Relaxed structures: amorphous SiO2/HfO2 with an oxide layer of 50% Pr and 50% V

Each slab has the added oxide between SiO2 below and HfO2 above. Learned potentials melted, quenched and relaxed it. DFT then relaxed only its middle, for up to 12 steps.

A slab (Hf24O112Pr4Si24V4), relaxed in r2SCAN:
168
Lattice="10.5 0 0 0 10.5 0 0 0 30" pbc="T T F"
O 3.78 10.468 5.393
O 1.109 0.936 5.471
O 9.047 0.356 5.682
O 6.567 9.819 5.651
O 8.426 7.992 5.81
Si 2.573 0.771 6.152
Si 8.095 9.594 6.184
Si 10.237 1.318 6.306
O 10.096 2.97 6.316
O 6.473 6.124 6.308
Si 5.128 10.182 6.317
O 3.135 2.263 6.491
O 8.878 5.301 6.555
Si 7.968 6.648 6.665
O 5.051 3.951 6.836
O 5.435 1.147 6.998
O 4.681 8.892 7.202
Si 4.541 2.48 7.287
Si 9.962 4.317 7.279
Si 5.628 5.337 7.459
O 0.673 5.413 7.558
O 2.347 10.496 7.588
O 8.275 9.634 7.796
O 10.433 0.871 7.861
O 2.32 7.533 7.977
O 4.578 6.407 8.067
O 7.896 7.128 8.235
Si 3.906 7.888 8.216
O 10.276 7.886 8.44
Si 0.96 6.769 8.452
Si 1.273 0.52 8.692
O 9.624 3.639 8.726
O 6.603 4.826 8.658
Si 8.754 8.41 8.748
O 4.354 2.448 8.893
O 1.765 1.929 9.292
O 2.53 4.323 9.74
O 3.86 8.387 9.729
Si 3.055 2.764 9.864
O 1.468 9.905 9.857
O 0.874 6.268 9.99
Si 9.47 3.03 10.198
O 8.717 9.153 10.209
Si 6.868 4.683 10.273
O 9.159 1.411 10.39
Si 2.857 9.368 10.581
O 3.926 0.104 10.747
O 6.654 0.145 10.657
O 8.128 3.759 10.687
Si 1.392 4.939 10.73
Si 8.278 0.082 10.913
O 0.261 3.665 11.031
O 5.655 3.904 11.034
O 7.164 6.061 11.13
O 3.25 2.531 11.422
Si 5.306 0.014 11.569
O 2.413 8.683 11.93
O 1.811 5.369 12.216
O 9.638 6.835 12.196
O 8.458 0.03 12.51
V 5.675 2.951 12.541
O 5.19 9.159 12.49
V 8.116 6.417 12.613
O 5.392 1.213 12.651
Pr 2.016 3.238 13.197
O 7.121 3.041 13.346
Pr 1.083 7.623 13.333
O 7.446 7.801 13.469
O 4.541 3.592 13.572
O 8.254 5.253 13.819
Si 4.444 8.831 13.881
O 3.752 7.322 13.97
O 10.357 9.5 13.979
Si 9.116 10.488 14.011
O 3.257 9.81 14.346
O 9.252 1.53 14.536
O 0.192 4.093 14.561
Hf 8.801 3.444 14.875
Si 7.176 8.446 14.928
O 2.547 1.807 14.967
O 5.602 8.856 15.04
O 2.808 4.611 15.076
O 7.947 9.875 15.094
V 3.46 6.342 15.423
Si 2.893 0.354 15.55
O 1.62 6.547 15.576
O 5.049 5.476 15.676
Pr 4.439 3.092 15.855
O 7.104 3.799 16.092
O 7.477 7.388 16.11
O 1.571 10.204 16.269
O 4.263 0.647 16.4
Hf 1.069 4.688 16.352
O 9.654 3.832 16.754
Hf 6.743 5.625 16.752
O 3.744 7.242 16.808
O 10.311 7.995 16.844
Si 0.879 9.139 17.26
Pr 6.327 0.416 17.436
O 2.685 3.755 17.378
O 2.138 8.672 18.217
O 0.438 5.426 18.274
O 8.191 5.87 18.322
O 5.259 2.63 18.361
O 5.535 5.725 18.405
Hf 9.114 7.857 18.525
O 7.774 9.334 18.472
O 10.467 9.711 18.522
O 5.151 9.17 18.567
O 7.993 2.218 18.651
O 0.422 2.411 18.809
Hf 9.341 3.852 18.798
Hf 3.817 7.648 18.877
Hf 3.798 3.981 19.02
O 3.014 5.794 19.196
O 2.387 0.699 19.795
Hf 6.563 2.545 19.988
Hf 6.731 5.845 20.096
Hf 1.207 5.911 20.07
Hf 6.495 9.102 20.077
Hf 1.285 9.431 20.075
O 6.093 0.596 20.23
V 1.288 1.966 20.164
O 10.448 7.606 20.205
O 2.419 3.396 20.262
O 7.812 4.174 20.253
O 7.815 7.541 20.262
O 5.229 7.49 20.528
O 2.532 7.864 20.474
O 5.234 4.152 20.573
O 10.405 4.339 20.558
O 0.07 0.658 20.69
O 1.125 2.362 22.204
O 6.378 2.362 22.21
O 1.129 5.858 22.203
O 6.378 5.864 22.211
O 1.127 9.359 22.204
O 6.381 9.359 22.209
O 3.853 2.365 22.406
O 9.099 2.363 22.398
O 3.851 5.866 22.405
O 9.101 5.866 22.397
O 3.85 9.367 22.406
O 9.102 9.363 22.398
Hf 4.967 0.615 22.698
Hf 10.216 0.615 22.686
Hf 4.967 4.117 22.695
Hf 10.215 4.114 22.684
Hf 4.965 7.617 22.697
Hf 10.217 7.614 22.685
Hf 2.379 2.364 23.791
Hf 7.633 2.362 23.792
Hf 2.379 5.862 23.791
Hf 7.634 5.864 23.792
Hf 2.377 9.363 23.792
Hf 7.635 9.361 23.792
O 1.087 0.614 24.159
O 3.526 0.615 24.221
O 6.34 0.613 24.167
O 8.782 0.613 24.214
O 1.086 4.114 24.159
O 3.527 4.114 24.218
O 6.339 4.117 24.167
O 8.78 4.114 24.211
O 1.085 7.614 24.159
O 3.525 7.614 24.22
O 6.339 7.619 24.166
O 8.782 7.612 24.215

A slab (Hf24O112Pr4Si24V4), relaxed in r2SCAN:
168
Lattice="10.5 0 0 0 10.5 0 0 0 30" pbc="T T F"
O 0.8 4.905 5.377
O 2.121 7.28 5.36
O 0.813 2.128 5.722
O 10.127 7.461 5.732
O 3.674 9.359 5.666
O 4.831 1.484 5.77
O 3.021 3.514 5.837
Si 0.868 6.426 5.944
O 6.137 9.443 6.001
Si 1.425 3.586 6.125
O 0.05 10.174 6.135
Si 4.831 10.38 6.244
Si 3.241 7.932 6.332
Si 4.372 2.923 6.526
O 5.405 4.219 6.51
O 4.287 6.705 6.517
Si 9.913 8.779 6.685
O 6.742 6.724 6.753
Si 0.687 0.964 6.872
O 8.355 8.876 6.915
Si 6.857 8.357 6.997
Si 5.452 5.758 7.124
O 2.126 0.716 7.614
O 1.055 6.288 7.563
O 1.073 3.748 7.7
O 2.691 8.242 7.85
O 4.603 10.493 7.837
O 10.264 1.556 8.095
O 4.023 2.496 8.069
O 0.096 8.623 8.147
Si 3.498 0.993 8.467
Si 1.317 7.613 8.453
O 6.269 8.581 8.483
O 5.309 5.519 8.73
Si 0.381 2.865 8.855
O 9.538 3.545 9.427
O 6.852 3.725 9.757
O 1.555 2.826 10.015
Si 5.532 4.622 10.045
O 1.216 7.198 9.984
Si 5.93 8.848 10.029
O 3.424 1.134 10.069
O 4.153 3.811 10.298
O 6.268 10.4 10.288
Si 8.272 3.286 10.393
O 4.387 8.521 10.525
Si 3.057 2.653 10.628
O 8.126 1.719 10.781
O 6.889 7.926 10.999
Si 6.929 0.825 11.422
O 5.865 5.52 11.353
Si 0.972 6.894 11.574
O 8.631 4.177 11.698
O 0.621 5.295 11.798
O 5.801 1.892 11.963
Si 3.764 8.157 12.009
Si 6.342 6.87 12.118
O 2.502 7.192 12.086
O 3.244 2.605 12.263
O 10.344 7.731 12.295
O 0.257 2.763 12.425
O 10.375 10.484 12.435
Si 10.077 4.257 12.456
O 7.423 0 12.698
O 4.997 7.492 12.822
O 3.372 9.541 12.807
Si 4.696 2.502 13.002
V 0.204 1.27 13.367
O 7.318 6.739 13.395
Pr 8.85 8.82 13.607
O 5.526 3.547 13.881
O 9.642 4.524 13.97
O 4.509 1.266 14.114
V 3.237 0.042 14.226
O 3.611 5.382 14.208
O 1.723 0.834 14.28
O 9.455 1.326 14.443
Pr 7.07 1.553 14.634
Pr 6.045 5.521 15.098
O 1.362 6.663 15.069
Si 9.473 4.231 15.546
V 2.832 5.912 15.538
O 7.543 9.984 15.459
O 3.55 9.837 15.652
O 8.013 3.518 15.841
O 0.203 3.298 16.026
O 9.79 8.667 15.994
O 9.37 5.717 16.145
O 4.316 6.759 16.155
O 2.587 4.394 16.419
O 6.153 1.813 16.74
Hf 0.144 7.053 16.75
Si 1.502 3.315 17.035
Hf 8.508 9.773 17.147
O 2.277 1.938 17.181
O 6.553 6.021 17.438
O 1.942 6.757 17.548
Pr 4.254 0.752 17.662
O 8.911 1.14 17.924
Hf 7.595 2.734 17.859
Hf 4.875 7.059 18.137
O 7.136 8.842 18.157
O 0.877 4.098 18.361
O 8.725 4.303 18.43
O 3.944 8.88 18.522
O 9.849 6.77 18.7
O 9.981 9.475 18.773
O 6.184 3.351 19.134
Hf 7.829 6.143 19.149
Hf 2.015 5.664 19.217
O 3.927 5.801 19.238
O 6.173 0.596 19.408
O 2.87 0.723 19.649
O 3.004 3.425 19.553
O 6.032 7.151 19.781
Hf 9.826 0.718 19.901
Hf 9.91 3.856 20.107
O 1.664 7.53 20.125
O 8.485 2.285 20.178
Hf 6.612 9.079 20.163
Hf 2.887 9.221 20.23
Hf 10.188 8.175 20.303
O 0.704 2.159 20.376
O 8.271 7.698 20.453
Hf 6.387 2.148 20.611
V 2.816 2.232 20.594
O 0.917 5.011 20.824
O 8.292 4.992 20.793
O 0.898 9.946 20.807
O 8.287 10.217 20.835
O 4.695 9.624 20.927
O 4.457 2.063 21.161
O 2.872 3.529 22.426
O 6.37 3.531 22.428
O 9.871 3.525 22.43
O 2.872 8.777 22.442
O 6.37 8.778 22.442
O 9.871 8.774 22.441
O 2.872 0.803 22.63
O 6.375 0.803 22.632
O 9.872 0.798 22.634
O 2.871 6.055 22.627
O 6.377 6.055 22.632
O 9.874 6.053 22.628
Hf 1.122 4.941 22.912
Hf 4.623 4.943 22.912
Hf 8.124 4.941 22.915
Hf 1.123 10.189 22.925
Hf 4.622 10.19 22.925
Hf 8.121 10.188 22.927
Hf 2.873 2.279 24.011
Hf 6.373 2.279 24.013
Hf 9.873 2.274 24.014
Hf 2.873 7.522 24.021
Hf 6.374 7.524 24.023
Hf 9.874 7.521 24.021
O 1.123 1.131 24.444
O 4.623 1.132 24.442
O 8.123 1.13 24.447
O 1.125 3.569 24.383
O 4.619 3.571 24.383
O 8.118 3.568 24.385
O 1.122 6.375 24.443
O 4.622 6.376 24.441
O 8.128 6.375 24.446
O 1.123 8.816 24.397
O 4.621 8.816 24.397
O 8.118 8.815 24.399

A slab (Hf24O112Pr4Si24V4), relaxed in r2SCAN:
168
Lattice="10.5 0 0 0 10.5 0 0 0 30" pbc="T T F"
O 8.537 1.519 5.349
O 7.627 9.33 5.385
O 7.318 6.586 5.451
O 8.149 4.062 5.624
O 9.685 7.836 5.581
O 0.241 3.421 5.692
O 1.026 5.926 5.855
Si 9.214 2.897 6.008
O 5.529 4.662 5.996
Si 8.112 7.9 6.016
Si 7.677 0.293 6.08
O 2.837 4.144 6.243
Si 7.079 5.138 6.186
Si 0.442 7.311 6.434
O 6.146 0.677 6.513
Si 1.261 4.443 6.493
O 1.574 8.473 6.7
Si 4.309 4.074 6.922
O 4.557 2.524 7.234
O 8.451 0.153 7.498
O 9.367 2.627 7.606
O 7.882 7.853 7.636
Si 5.653 1.527 7.833
O 7.405 5.312 7.777
O 10.353 6.924 7.885
O 3.285 7.091 7.998
O 0.984 4.418 8.113
Si 2.449 8.462 8.083
Si 8.473 1.536 8.366
O 7.002 2.208 8.436
O 4.376 4.827 8.356
O 3.362 9.729 8.431
Si 7.291 6.694 8.626
O 5.745 7.101 8.774
Si 4.351 6.326 8.932
O 5.158 0.703 9.136
Si 10.466 7.463 9.43
O 1.498 8.21 9.403
Si 0.364 4.458 9.623
Si 3.828 0.028 9.789
O 8.994 1.002 9.789
O 8.495 6.714 9.794
O 9.265 4.247 9.925
O 9.797 8.832 10.117
O 2.9 1.308 10.219
O 0.536 6.051 10.206
O 1.093 3.227 10.367
O 6.766 5.171 10.454
O 4.172 6.11 10.551
Si 9.675 10.367 10.727
Si 8.392 5.33 10.775
O 3.842 9.394 10.914
O 0.622 0.53 11.057
Si 1.616 1.834 11.054
Si 5.532 5.588 11.421
Pr 2.577 7.708 11.752
O 8.819 10.202 12.09
O 5.202 4.25 12.219
O 8.719 5.521 12.293
O 5.835 6.925 12.26
O 1.879 2.274 12.57
O 6.974 1.339 13.285
O 3.294 5.373 13.394
O 0.811 6.154 13.385
O 6.61 9.102 13.544
V 7.754 10.487 13.488
Si 4.503 4.269 13.684
Si 6.213 7.553 13.727
O 2.761 8.577 13.732
Si 2.275 2.519 14.119
O 3.894 2.828 14.101
Hf 9.343 6.276 14.18
Si 1.919 5.491 14.337
O 7.312 6.684 14.495
O 9.788 8.215 14.52
O 4.856 7.298 14.617
O 1.632 3.929 14.71
O 5.549 4.617 14.827
O 8.764 0.187 14.908
O 1.937 1.219 14.965
Si 3.363 7.899 15.031
O 2.395 6.605 15.478
O 9.672 5.476 15.82
V 9.688 9.391 15.757
O 5.759 0.446 16.039
V 5.856 6.015 16.24
O 3.632 8.805 16.34
O 0.772 9.728 16.361
Pr 5.729 2.682 16.551
V 1.595 1.098 16.776
O 6.141 7.583 16.799
O 0.267 1.93 16.901
O 6.995 5.039 16.933
O 4.416 5.444 17.038
O 8.775 8.785 16.974
O 3.004 2.119 17.201
Hf 5.457 9.564 17.247
O 7.724 2.25 17.435
Pr 2.11 8.385 18.085
Pr 9.029 5.331 18.162
O 1.8 0.302 18.487
O 6.895 9.775 18.617
O 4.51 0.1 18.763
O 4.95 3.301 18.8
O 10.244 7.438 18.775
O 10.191 3.39 18.883
Hf 3.829 5.291 19.017
O 4.6 7.185 19.011
O 9.586 0.074 19.119
Hf 8.678 1.998 19.071
Hf 3.318 1.791 19.25
O 2.098 6.305 19.308
O 7.582 6.886 19.311
Hf 8.554 8.714 19.292
O 2.541 3.755 19.617
O 7.739 3.923 19.695
O 1.796 8.854 20.311
O 7.143 1.524 20.359
Hf 5.881 10.395 20.426
Hf 0.639 0.03 20.456
Hf 6.107 3.308 20.494
Hf 0.755 3.419 20.534
Hf 0.695 7.103 20.549
Hf 5.946 7.244 20.482
O 1.909 1.596 20.678
O 5.004 5.239 20.78
O 4.65 1.707 20.924
O 10.322 5.267 20.935
O 7.232 8.881 20.861
O 9.93 1.837 21.006
O 9.869 8.727 21.005
O 4.709 8.815 21.037
O 0.642 0.015 22.642
O 5.888 0.024 22.618
O 0.643 3.508 22.64
O 5.89 3.513 22.62
O 0.641 7.013 22.643
O 5.888 7.017 22.622
O 3.359 0.016 22.822
O 8.615 0.013 22.826
O 3.361 3.515 22.824
O 8.615 3.51 22.828
O 3.359 7.017 22.82
O 8.616 7.014 22.83
Hf 4.478 1.766 23.102
Hf 9.733 1.762 23.122
Hf 4.477 5.266 23.103
Hf 9.73 5.261 23.125
Hf 4.476 8.768 23.101
Hf 9.731 8.764 23.125
Hf 1.897 0.014 24.223
Hf 7.139 0.015 24.207
Hf 1.897 3.512 24.222
Hf 7.138 3.511 24.209
Hf 1.898 7.014 24.223
Hf 7.139 7.014 24.209
O 0.602 1.766 24.6
O 3.047 1.763 24.64
O 5.846 1.77 24.579
O 8.288 1.761 24.641
O 0.601 5.263 24.599
O 3.045 5.266 24.638
O 5.845 5.268 24.576
O 8.285 5.261 24.64
O 0.602 8.765 24.6
O 3.046 8.764 24.639
O 5.846 8.773 24.572
O 8.286 8.765 24.642

A slab (Hf24O112Pr4Si24V4), relaxed in r2SCAN:
168
Lattice="10.5 0 0 0 10.5 0 0 0 30" pbc="T T F"
O 0.289 7.352 5.397
O 8.168 8.371 5.395
O 5.524 9.154 5.527
O 7.539 0.433 5.555
O 8.546 5.795 5.604
O 2.95 8.216 5.601
O 7.878 3.098 5.931
Si 9.219 7.242 5.929
Si 7.068 9.426 5.997
O 3.415 0.221 6.257
O 9.895 1.526 6.324
O 10.325 4.081 6.302
Si 1.636 7.568 6.323
Si 4.06 9.236 6.256
Si 8.265 1.59 6.432
Si 8.732 4.411 6.423
O 1.94 2.366 6.45
Si 0.412 2.685 6.867
O 2.099 6.208 7.096
Si 2.875 1.327 7.301
O 9.375 7.399 7.547
O 1.203 8.597 7.513
O 7.112 9.356 7.629
O 4.313 8.902 7.807
O 4.19 2.051 7.947
O 7.849 1.303 8.011
O 8.316 4.594 7.967
Si 10.303 8.498 8.31
O 9.588 9.929 8.261
O 1.874 0.763 8.491
O 0.317 2.795 8.495
O 5.764 4.244 8.496
O 3.12 4.274 8.521
Si 2.657 5.803 8.57
Si 8.041 10.284 8.596
Si 4.426 3.384 8.849
O 3.954 6.67 9.026
Si 7.245 4.286 9.176
Si 4.144 8.269 9.28
Si 0.946 1.667 9.518
O 1.494 5.885 9.637
O 0.006 8.037 9.838
O 7.197 2.905 10.089
O 5.458 8.667 10.148
O 7.671 10.068 10.123
O 2.928 8.81 10.207
O 7.495 5.45 10.294
O 10.305 0.838 10.374
O 4.546 3.08 10.414
Si 0.641 6.774 10.638
O 1.878 2.313 10.69
O 5.58 0.823 10.872
Si 6.243 9.873 10.862
Si 5.903 2.414 10.98
O 10.007 5.747 11.137
Si 8.444 6.052 11.462
O 8.243 7.661 11.472
Si 2.394 8.744 11.761
Si 10.46 0.274 11.914
O 1.534 7.343 11.857
O 1.306 9.909 11.942
Si 1.955 2.258 12.323
O 6.594 9.437 12.401
O 6.01 2.95 12.47
O 9.264 9.863 12.55
Si 8.084 8.747 12.661
O 0.444 1.622 12.76
O 1.742 3.815 12.898
O 3.543 8.887 12.867
O 8.303 5.482 12.954
O 3.127 1.514 13.055
O 8.355 2.018 13.194
O 3.547 6.114 13.596
Si 6.974 2.58 13.716
Pr 9.833 3.617 13.859
O 7.742 7.935 14.015
V 2.778 4.751 14.11
Pr 5.062 7.967 14.204
O 7.327 3.955 14.571
O 3.923 3.664 14.68
O 6.015 1.892 14.828
Hf 7.802 6.084 14.98
Pr 3.797 1.052 15.218
O 5.71 5.835 15.239
O 1.672 5.077 15.366
O 9.588 5.5 15.577
O 9.616 2.459 15.89
Hf 5.682 3.742 15.94
O 1.653 1.68 15.971
O 5.692 9.696 16.004
O 7.249 7.3 16.517
O 3.844 7.72 16.502
O 1.057 7.778 16.562
V 0.364 2.149 16.926
O 4.569 2.353 16.956
Hf 0.528 5.716 16.99
O 7.237 4.239 17.108
Hf 5.536 6.638 17.219
O 4.516 4.862 17.365
V 2.438 8.128 17.493
V 6.522 9.659 17.515
O 0.744 3.715 17.687
O 8.239 9.755 17.697
O 2.528 9.868 17.671
O 2.103 6.386 18.21
O 10.412 1.073 18.27
O 6.076 0.537 18.39
O 9.549 5.837 18.501
O 5.789 8.397 18.558
Hf 4.084 3.344 18.655
Hf 7.93 4.524 18.925
O 6.391 5.955 18.884
O 2.793 1.794 19.044
Hf 9.389 10.089 19.343
O 0.141 8.571 19.403
O 2.983 8.309 19.46
O 5.899 3.168 19.581
O 8.988 3.125 19.67
O 2.775 4.359 19.738
Hf 2.743 10.421 19.698
Pr 0.751 2.846 20.105
Hf 2.754 6.357 20.159
Hf 9.736 7.01 20.198
O 8.17 8.384 20.151
Hf 6.292 1.365 20.253
Hf 6.451 7.276 20.302
O 1.031 0.404 20.643
O 8.061 0.52 20.637
O 4.58 0.364 20.677
O 8.005 5.84 20.726
O 0.878 5.876 20.773
O 4.649 6.215 20.76
O 2.8 1.834 22.376
O 6.296 1.831 22.374
O 9.799 1.828 22.374
O 2.792 7.082 22.37
O 6.299 7.079 22.372
O 9.801 7.079 22.372
O 2.797 4.556 22.565
O 6.299 4.554 22.566
O 9.799 4.551 22.561
O 2.799 9.807 22.567
O 6.298 9.804 22.564
O 9.799 9.803 22.563
Hf 1.049 0.424 22.857
Hf 4.549 0.424 22.858
Hf 8.049 0.421 22.857
Hf 1.047 5.673 22.854
Hf 4.548 5.671 22.854
Hf 8.05 5.67 22.855
Hf 2.798 3.088 23.959
Hf 6.298 3.086 23.957
Hf 9.799 3.087 23.956
Hf 2.797 8.336 23.954
Hf 6.298 8.336 23.954
Hf 9.799 8.335 23.955
O 1.049 1.796 24.33
O 4.549 1.797 24.331
O 8.048 1.795 24.326
O 1.048 7.045 24.328
O 4.544 7.046 24.321
O 8.05 7.045 24.324
O 1.046 4.238 24.383
O 4.548 4.238 24.384
O 8.05 4.237 24.384
O 1.047 9.487 24.384
O 4.549 9.486 24.384
O 8.047 9.486 24.383

A slab (Hf24O112Pr4Si24V4), relaxed in r2SCAN:
168
Lattice="10.5 0 0 0 10.5 0 0 0 30" pbc="T T F"
O 8.62 4.161 5.333
O 5.714 4.137 5.525
O 0.747 5.16 5.491
O 2.702 7.331 5.618
O 5.277 7.773 5.805
O 7.341 6.293 5.942
O 3.892 2.138 5.953
Si 7.195 4.681 6.003
O 3.81 9.864 6.13
Si 10.064 4.243 6.152
O 3.202 4.806 6.241
Si 2.022 5.938 6.208
Si 4.367 3.67 6.376
Si 3.845 8.242 6.373
O 0.061 2.708 6.502
O 7.486 8.92 6.591
Si 6.628 7.547 6.659
O 9.301 0.423 6.771
Si 3.911 0.792 6.911
Si 8.727 9.537 7.422
O 7.202 4.192 7.541
O 9.757 8.275 7.504
Si 9.943 1.676 7.626
O 9.688 4.899 7.604
O 1.394 6.51 7.59
O 2.667 0.768 7.921
O 5.21 1.019 7.907
O 4.679 3.568 7.965
O 3.847 7.892 7.977
O 6.277 7.185 8.226
Si 0.535 7.675 8.311
Si 8.517 4.153 8.461
O 8.979 2.593 8.578
O 1.433 8.998 8.555
O 0.371 0.977 8.757
Si 5.148 2.332 8.893
O 8.257 10.079 8.873
Si 1.675 0.043 8.959
Si 4.896 7.31 9.083
O 4.266 5.877 9.52
O 6.514 2.56 9.803
O 8.324 5.05 9.784
O 0.071 7.142 9.755
O 3.982 2.068 10.018
Si 7.797 10.062 10.368
O 4.809 8.041 10.549
O 2.199 10.32 10.473
O 6.218 9.992 10.574
O 2.73 4.175 10.807
Si 3.483 5.598 10.925
O 8.561 8.794 11.027
O 8.158 0.9 11.152
Si 7.428 2.328 11.17
Si 3.073 2.672 11.23
O 2.237 6.626 11.19
Si 0.637 6.659 11.183
Si 8.786 4.877 11.352
O 8.702 3.264 11.45
O 1.615 1.981 11.559
O 10.348 5.311 11.559
Si 5.412 9.075 11.639
Si 1.469 0.402 11.789
O 10.442 10.403 11.835
O 4.508 5.605 12.14
Si 9.683 9.026 12.137
O 0.21 7.795 12.312
O 7.822 5.539 12.433
O 6.478 2.52 12.482
O 4.498 10.078 12.52
O 3.843 2.456 12.617
O 6.414 8.372 12.758
O 2.021 10.261 13.188
Hf 5.21 1.284 13.522
Pr 5.959 4.816 13.508
O 8.904 9.107 13.569
Si 7.268 9.117 13.945
O 6.752 0.109 14.134
O 3.784 7.997 14.524
V 3.029 9.608 14.463
O 5.032 2.911 14.832
O 4.03 0.293 15.099
O 1.831 3.091 15.145
O 3.983 5.206 15.051
O 1.504 6.638 15.333
O 7.392 8.213 15.29
Pr 10.196 8.239 15.494
V 3.5 3.405 15.609
V 3.145 6.67 15.585
O 1.927 9.426 15.726
O 9.708 10.254 16.312
O 10.121 4.337 16.513
O 3.632 2.293 16.806
V 1 3.514 16.767
O 6.307 5.865 16.906
O 2.578 4.494 16.961
O 9.189 6.878 17.136
O 3.453 6.963 17.201
Hf 7.165 7.588 17.178
O 0.71 1.939 17.465
Pr 2.688 0.372 17.68
O 5.765 8.871 17.911
Hf 9.692 0.297 18.122
O 7.93 1.37 18.375
O 8.112 4.064 18.527
O 8.268 9.241 18.508
O 0.848 9.61 18.503
Hf 9.566 5.454 18.555
O 4.65 3.656 18.651
O 0.899 4.391 18.657
Hf 6.229 4.958 18.729
Hf 6.533 0.055 18.944
O 4.611 0.593 18.933
Hf 3.014 5.272 18.863
O 7.454 6.636 19.17
O 4.745 6.058 19.483
O 2.245 6.955 19.558
O 2.519 1.769 19.709
Pr 4.441 8.226 19.843
O 9.944 1.676 19.907
O 9.989 6.963 19.855
Hf 4.462 2.375 20.142
Hf 8.112 2.728 20.115
Hf 1.038 8.429 20.133
Hf 0.959 2.933 20.185
Hf 8.322 8.128 20.235
O 6.387 1.563 20.395
O 6.489 4.123 20.614
O 2.799 4.167 20.59
O 9.719 4.186 20.609
O 6.524 9.291 20.576
O 2.689 9.466 20.636
O 9.791 9.441 20.695
O 1.068 2.958 22.266
O 4.567 2.963 22.264
O 8.075 2.958 22.266
O 1.072 8.207 22.274
O 4.571 8.211 22.272
O 8.079 8.206 22.275
O 1.067 0.235 22.469
O 4.569 0.237 22.464
O 8.072 0.233 22.468
O 1.07 5.485 22.467
O 4.571 5.489 22.459
O 8.072 5.486 22.464
Hf 2.821 4.375 22.748
Hf 6.32 4.376 22.747
Hf 9.821 4.372 22.752
Hf 2.818 9.623 22.756
Hf 6.319 9.624 22.756
Hf 9.821 9.621 22.76
Hf 4.568 1.713 23.848
Hf 1.068 1.712 23.854
Hf 8.069 1.71 23.852
Hf 1.071 6.958 23.858
Hf 4.572 6.959 23.854
Hf 8.074 6.957 23.857
O 2.818 3.007 24.223
O 6.317 3.006 24.218
O 9.819 3.006 24.228
O 2.819 8.255 24.23
O 6.322 8.255 24.228
O 9.824 8.253 24.237
O 2.819 0.567 24.279
O 6.317 0.566 24.276
O 9.818 0.564 24.282
O 2.824 5.812 24.276
O 6.321 5.813 24.275
O 9.82 5.811 24.28
